Relaxed structures: P63mc BeO(10-10) on Pm-3m KMgF3(100)

4 cells of BeO(10-10) on 3 of KMgF3(100), with [1-210] along [011]; the film is strained by +3.9% and −4.0% in the plane and −0.2% along its normal. The learned potential PET-MAD placed the film on the substrate, for up to three pairs of terminations. DFT then relaxed up to 6 Å on each side of the interface, with the rest of the substrate held and the rest of the film rigid, and the same atoms of each slab alone.

The interface (56 Be, 45 F, 15 K, 15 Mg and 56 O atoms), relaxed in r2SCAN+rVV10:
187
Lattice="3.95 3.95 0 -7.9 3.95 0 0 0 48" pbc="T T F"
F -1.979 1.975 6.645
F 1.971 1.975 6.645
F -1.979 5.925 6.645
K -3.951 3.949 6.72
K -0.001 3.949 6.72
K 3.949 3.949 6.72
Mg -1.978 1.975 8.624
F -0.002 1.975 8.639
Mg 1.972 1.975 8.624
F -5.926 3.95 8.641
F -1.976 3.95 8.641
F 1.974 3.95 8.641
F -3.952 5.925 8.639
Mg -1.978 5.925 8.624
F -0.002 5.925 8.639
F -1.977 1.975 10.617
F 1.973 1.975 10.617
K -3.953 3.946 10.628
K -0.003 3.946 10.628
K 3.947 3.946 10.628
F -1.977 5.925 10.617
F -3.95 1.975 12.603
Mg -1.975 1.975 12.603
F 0 1.975 12.603
Mg 1.975 1.975 12.603
F -5.925 3.95 12.603
F -1.975 3.95 12.603
F 1.975 3.95 12.603
F -3.95 5.925 12.603
Mg -1.975 5.925 12.603
K 0 0 14.578
F -1.975 1.975 14.578
F 1.975 1.975 14.578
K -3.95 3.95 14.578
K 0 3.95 14.578
F -1.975 5.925 14.578
F -3.95 1.975 16.553
Mg -1.975 1.975 16.553
F 0 1.975 16.553
Mg 1.975 1.975 16.553
F -5.925 3.95 16.553
F -1.975 3.95 16.553
F 1.975 3.95 16.553
F -3.95 5.925 16.553
Mg -1.975 5.925 16.553
K 0 0 18.528
F -1.975 1.975 18.528
F 1.975 1.975 18.528
K -3.95 3.95 18.528
K 0 3.95 18.528
F -1.975 5.925 18.528
F -3.934 1.971 20.497
Mg -1.967 1.968 20.544
F -0.002 1.977 20.539
F -1.97 3.934 20.497
F -5.932 3.966 20.502
F 1.973 3.952 20.539
F -3.966 5.932 20.502
Mg -1.975 5.925 20.458
Mg 1.965 1.985 20.552
F -1.963 5.913 22.349
K -3.953 3.954 22.39
K -0.028 0.028 22.546
K 0.023 3.926 22.548
F -1.921 1.921 22.611
F 1.909 2.041 22.609
Mg -1.979 5.929 24.24
F -5.912 3.871 24.263
F -2.002 4.038 24.305
F -3.871 5.91 24.264
F -0.089 5.951 24.305
Mg -2.226 2.225 24.649
Mg -5.665 5.664 24.69
F -0.927 0.917 25.142
F 0.941 3 25.133
Be -1.193 1.187 26.723
O -2.334 2.329 26.697
Be 0.681 3.262 26.695
O -5.289 5.283 26.689
O -0.407 4.351 26.822
O -3.287 7.231 26.827
Be -4.24 4.234 27.02
Be -2.262 6.206 27.15
O 0.129 1.849 27.438
Be -1.668 3.641 27.439
O 2.095 3.815 27.438
Be -6.656 4.654 27.429
Be 0.303 5.612 27.439
Be -4.661 6.649 27.429
O -4.791 2.846 27.507
O -2.852 4.785 27.507
Be -0.216 2.186 29.023
Be 1.757 4.16 29.023
Be -5.147 3.188 29.123
O -1.363 3.313 29.066
O -6.281 4.321 29.066
Be -3.194 5.141 29.123
O 0.63 5.307 29.066
O -4.327 6.275 29.067
O -0.86 0.853 29.791
Be -2.664 2.658 29.813
O 1.107 2.837 29.794
O -3.819 3.813 29.822
Be -0.689 4.633 29.8
Be -5.659 5.652 29.816
O -1.847 5.791 29.801
Be -3.677 7.62 29.808
Be -1.203 1.198 31.37
O -2.342 2.335 31.385
Be 0.772 3.173 31.37
Be -4.166 4.161 31.37
O -0.367 4.31 31.385
O -5.305 5.298 31.385
Be -2.191 6.136 31.37
O -3.33 7.273 31.385
O 0.127 1.841 32.127
O -4.811 2.829 32.127
Be -1.697 3.667 32.142
O 2.102 3.816 32.127
Be -6.634 4.655 32.142
O -2.836 4.804 32.127
Be 0.278 5.642 32.142
Be -4.659 6.63 32.142
Be -0.216 2.186 33.693
Be -5.153 3.174 33.693
O -1.355 3.323 33.708
Be 1.759 4.161 33.693
O -6.292 4.31 33.708
Be -3.178 5.148 33.693
O 0.62 5.298 33.708
O -4.317 6.285 33.708
O -0.861 0.854 34.45
O 1.114 2.829 34.45
O -3.823 3.816 34.45
O -1.848 5.791 34.45
Be -2.684 2.68 34.465
Be -0.709 4.655 34.465
Be -5.647 5.642 34.465
Be -3.672 7.617 34.465
Be -1.203 1.198 36.016
O -2.342 2.335 36.031
Be 0.772 3.173 36.016
Be -4.166 4.161 36.016
O -0.367 4.31 36.031
O -5.305 5.298 36.031
Be -2.191 6.136 36.016
O -3.33 7.273 36.031
O 0.127 1.841 36.773
O -4.811 2.829 36.773
Be -1.697 3.667 36.788
O 2.102 3.816 36.773
Be -6.634 4.655 36.788
O -2.836 4.804 36.773
Be 0.278 5.642 36.788
Be -4.659 6.63 36.788
Be -0.207 2.176 38.346
Be -5.145 3.164 38.346
Be 1.768 4.151 38.346
Be -3.17 5.139 38.346
O -1.351 3.321 38.352
O -6.288 4.308 38.352
O 0.624 5.296 38.352
O -4.313 6.283 38.352
O -0.857 0.851 39.081
Be -2.688 2.683 39.061
O 1.118 2.826 39.081
O -3.82 3.814 39.081
Be -0.713 4.658 39.061
Be -5.651 5.646 39.061
O -1.845 5.789 39.081
Be -3.676 7.621 39.061
Be -1.19 1.184 40.747
O -2.339 2.332 40.682
Be 0.784 3.159 40.747
Be -4.153 4.147 40.747
O -0.364 4.307 40.682
O -5.301 5.295 40.682
Be -2.178 6.122 40.747
O -3.326 7.27 40.682
Be -1.778 3.747 41.152
Be -6.716 4.735 41.152
Be 0.197 5.722 41.152
Be -4.741 6.71 41.152
O 0.138 1.829 41.375
O -4.799 2.817 41.375
O 2.113 3.804 41.375
O -2.824 4.792 41.375

The strained slab of P63mc BeO(10-10) alone (56 Be and 56 O atoms), relaxed in r2SCAN+rVV10:
112
Lattice="3.95 3.95 0 -7.9 3.95 0 0 0 28" pbc="T T F"
O -2.335 2.328 6.693
O -0.36 4.303 6.693
O -5.297 5.29 6.693
O -3.322 7.265 6.693
Be -1.291 1.284 6.908
Be 0.685 3.258 6.908
Be -4.253 4.246 6.908
Be -2.278 6.221 6.908
Be -1.691 3.659 7.314
Be -6.628 4.646 7.314
Be 0.284 5.633 7.314
Be -4.653 6.621 7.314
O 0.124 1.844 7.383
O -4.814 2.832 7.383
O 2.099 3.819 7.383
O -2.839 4.807 7.383
Be -0.224 2.192 9.008
Be -5.162 3.18 9.008
O -1.356 3.324 8.991
Be 1.751 4.167 9.008
O -6.293 4.311 8.991
Be -3.187 5.155 9.008
O 0.619 5.299 8.991
O -4.319 6.286 8.991
O -0.863 0.856 9.722
Be -2.679 2.672 9.725
O 1.112 2.831 9.722
O -3.825 3.818 9.722
Be -0.704 4.647 9.725
Be -5.641 5.634 9.725
O -1.85 5.793 9.722
Be -3.666 7.609 9.725
Be -1.206 1.2 11.291
O -2.345 2.337 11.306
Be 0.769 3.175 11.291
Be -4.169 4.163 11.291
O -0.37 4.312 11.306
O -5.308 5.3 11.306
Be -2.194 6.138 11.291
O -3.333 7.274 11.306
O 0.124 1.843 12.048
O -4.814 2.831 12.048
O 2.099 3.818 12.048
O -2.838 4.806 12.048
Be -1.699 3.669 12.062
Be -6.637 4.656 12.062
Be 0.276 5.644 12.062
Be -4.662 6.631 12.062
Be -0.219 2.188 13.613
Be -5.156 3.175 13.613
O -1.358 3.325 13.628
Be 1.756 4.163 13.613
O -6.295 4.312 13.628
Be -3.181 5.15 13.613
O 0.617 5.3 13.628
O -4.32 6.287 13.628
O -0.864 0.856 14.37
Be -2.687 2.681 14.385
O 1.111 2.831 14.37
O -3.826 3.818 14.37
Be -0.712 4.656 14.385
Be -5.649 5.644 14.385
O -1.851 5.793 14.37
Be -3.674 7.619 14.385
Be -1.206 1.2 15.936
Be 0.769 3.175 15.936
Be -4.169 4.163 15.936
Be -2.194 6.138 15.936
O -2.345 2.337 15.951
O -0.37 4.312 15.951
O -5.308 5.3 15.951
O -3.333 7.274 15.951
O 0.124 1.843 16.693
O -4.813 2.831 16.693
Be -1.699 3.669 16.708
O 2.099 3.818 16.693
Be -6.637 4.656 16.708
O -2.838 4.806 16.693
Be 0.276 5.644 16.708
Be -4.662 6.631 16.708
Be -0.21 2.178 18.267
Be -5.147 3.165 18.267
O -1.353 3.322 18.273
Be 1.765 4.153 18.267
O -6.291 4.31 18.273
Be -3.172 5.14 18.267
O 0.622 5.297 18.273
O -4.316 6.285 18.273
O -0.86 0.853 19.002
Be -2.691 2.685 18.981
O 1.115 2.828 19.002
O -3.822 3.815 19.002
Be -0.716 4.66 18.981
Be -5.653 5.647 18.981
O -1.847 5.79 19.002
Be -3.678 7.622 18.981
O -2.341 2.334 20.602
O -0.366 4.309 20.602
O -5.304 5.297 20.602
O -3.329 7.272 20.602
Be -1.193 1.186 20.667
Be 0.782 3.161 20.667
Be -4.156 4.148 20.667
Be -2.181 6.123 20.667
Be -1.781 3.749 21.072
Be -6.718 4.737 21.072
Be 0.194 5.724 21.072
Be -4.743 6.712 21.072
O 0.136 1.831 21.295
O -4.802 2.819 21.295
O 2.111 3.806 21.295
O -2.827 4.794 21.295

The interface (56 Be, 45 F, 15 K, 15 Mg and 56 O atoms), relaxed in r2SCAN+rVV10:
187
Lattice="3.95 3.95 0 -7.9 3.95 0 0 0 50.4" pbc="T T F"
F -0.003 1.976 7.693
F -5.934 3.95 7.693
F -1.984 3.949 7.693
F 1.966 3.95 7.693
F -3.953 5.926 7.693
F -0.003 5.926 7.693
Mg -1.979 1.976 7.802
Mg 1.971 1.976 7.802
Mg -1.979 5.926 7.802
F -1.976 1.975 9.741
F 1.974 1.975 9.741
K -3.953 3.949 9.686
K -0.003 3.949 9.686
K 3.947 3.949 9.686
F -1.976 5.925 9.741
Mg -1.974 1.976 11.722
F -0.002 1.974 11.714
Mg 1.976 1.976 11.722
F -5.929 3.95 11.715
F -1.979 3.95 11.715
F 1.971 3.95 11.715
F -3.952 5.925 11.714
Mg -1.974 5.926 11.722
F -0.002 5.925 11.714
K 0 0 13.703
F -1.975 1.975 13.703
F 1.975 1.975 13.703
K -3.95 3.95 13.703
K 0 3.95 13.703
F -1.975 5.925 13.703
F -3.95 1.975 15.678
Mg -1.975 1.975 15.678
F 0 1.975 15.678
Mg 1.975 1.975 15.678
F -5.925 3.95 15.678
F -1.975 3.95 15.678
F 1.975 3.95 15.678
F -3.95 5.925 15.678
Mg -1.975 5.925 15.678
K 0 0 17.653
F -1.975 1.975 17.653
F 1.975 1.975 17.653
K -3.95 3.95 17.653
K 0 3.95 17.653
F -1.975 5.925 17.653
F -3.95 1.975 19.628
Mg -1.975 1.975 19.628
F 0 1.975 19.628
Mg 1.975 1.975 19.628
F -5.925 3.95 19.628
F -1.975 3.95 19.628
F 1.975 3.95 19.628
F -3.95 5.925 19.628
Mg -1.975 5.925 19.628
K 0 0.001 21.6
F -1.974 1.975 21.604
K 0.002 3.95 21.597
K -3.951 3.952 21.594
F -5.905 5.907 21.626
F -1.995 5.946 21.623
F -3.953 1.987 23.557
Mg -1.971 1.975 23.591
F 0.004 1.967 23.561
Mg 1.962 1.99 23.628
F 1.986 3.948 23.563
F -1.984 3.956 23.555
Mg -1.962 5.914 23.62
F -5.925 3.951 23.653
F -3.949 5.927 23.653
F -1.978 1.985 25.524
K -3.968 3.972 25.451
K -0.004 3.96 25.503
K -3.908 7.861 25.502
F 1.895 2.056 25.635
F -1.896 5.846 25.635
O -0.849 2.893 28.126
O -5.805 3.867 28.106
O 1.096 4.839 28.129
O -3.829 5.847 28.105
Be 0.196 1.843 28.315
Be -4.771 2.805 28.307
Be 2.147 3.795 28.319
Be -2.765 4.812 28.299
Be -2.196 2.236 28.698
Be -5.161 5.201 28.723
Be -3.181 7.171 28.743
O -0.382 0.422 28.778
O 1.596 2.393 28.824
O -3.345 3.386 28.763
Be -0.221 4.21 28.782
O -1.369 5.359 28.823
Be -0.732 0.773 30.419
O -1.863 1.903 30.404
Be 1.248 2.742 30.43
Be -3.69 3.732 30.412
O 0.114 3.876 30.425
O -4.822 4.862 30.406
Be -1.718 5.708 30.429
O -2.851 6.841 30.408
O 0.606 1.405 31.141
O -4.329 2.398 31.139
Be -1.213 3.221 31.145
O 2.585 3.384 31.141
Be -6.145 4.212 31.142
O -2.358 4.369 31.139
Be 0.768 5.203 31.145
Be -4.173 6.185 31.142
Be 0.264 1.752 32.71
Be -4.674 2.74 32.71
O -0.875 2.889 32.725
Be 2.239 3.727 32.71
O -5.813 3.877 32.725
Be -2.699 4.715 32.71
O 1.1 4.864 32.725
O -3.838 5.852 32.725
O -0.381 0.42 33.467
Be -2.204 2.246 33.482
O 1.594 2.395 33.467
O -3.343 3.383 33.467
Be -0.229 4.221 33.482
Be -5.167 5.209 33.482
O -1.368 5.358 33.467
Be -3.192 7.184 33.482
Be -0.724 0.765 35.033
O -1.863 1.902 35.047
Be 1.251 2.74 35.033
Be -3.686 3.727 35.033
O 0.112 3.877 35.047
O -4.825 4.864 35.047
Be -1.711 5.702 35.033
O -2.85 6.839 35.047
O 0.607 1.408 35.789
O -4.331 2.395 35.789
Be -1.217 3.234 35.804
O 2.582 3.383 35.789
Be -6.154 4.221 35.804
O -2.356 4.37 35.789
Be 0.758 5.209 35.804
Be -4.179 6.196 35.804
Be 0.264 1.752 37.355
Be -4.674 2.74 37.355
O -0.875 2.889 37.37
Be 2.239 3.727 37.355
O -5.813 3.877 37.37
Be -2.699 4.715 37.355
O 1.1 4.864 37.37
O -3.838 5.852 37.37
O -0.381 0.42 38.112
Be -2.204 2.246 38.127
O 1.594 2.395 38.112
O -3.343 3.383 38.112
Be -0.229 4.221 38.127
Be -5.167 5.209 38.127
O -1.368 5.358 38.112
Be -3.192 7.184 38.127
Be -0.715 0.755 39.686
O -1.858 1.9 39.692
Be 1.26 2.73 39.686
Be -3.677 3.718 39.686
O 0.117 3.875 39.692
O -4.821 4.862 39.692
Be -1.702 5.693 39.686
O -2.846 6.837 39.692
O 0.61 1.405 40.421
O -4.327 2.393 40.421
Be -1.221 3.237 40.4
O 2.585 3.38 40.421
Be -6.158 4.225 40.4
O -2.352 4.368 40.421
Be 0.754 5.212 40.4
Be -4.183 6.2 40.4
O -0.872 2.886 42.022
O -5.809 3.874 42.022
O 1.104 4.861 42.022
O -3.834 5.849 42.022
Be 0.277 1.738 42.086
Be -4.661 2.726 42.086
Be 2.252 3.713 42.086
Be -2.686 4.701 42.086
Be -2.286 2.326 42.491
Be -0.311 4.301 42.491
Be -5.248 5.289 42.491
Be -3.273 7.264 42.491
O -0.369 0.409 42.714
O 1.606 2.383 42.714
O -3.332 3.371 42.714
O -1.357 5.346 42.714
